Relaxed surfaces of SbAs (R-3m)

Miller indices refer to the conventional cell with roughly a = 4.0 Å, c = 22.5 Å. A slab's termination, or an adsorbate's site, needn't be the most stable one. Unless it was free, the lattice is the bulk crystal's, which may come from another functional.

A (0001) slab (4 As and 4 Sb atoms), relaxed in r2SCAN+rVV10:
8
Lattice="4.0531 0 0 -2.0266 3.5101 0 0 0 26.5213" pbc="T T F"
Sb 0 0 7.095
As 0 2.34 8.498
As 2.027 1.17 10.66
Sb 0 0 12.037
Sb 0 2.34 14.484
As 2.027 1.17 15.861
As 0 0 18.023
Sb 0 2.34 19.426
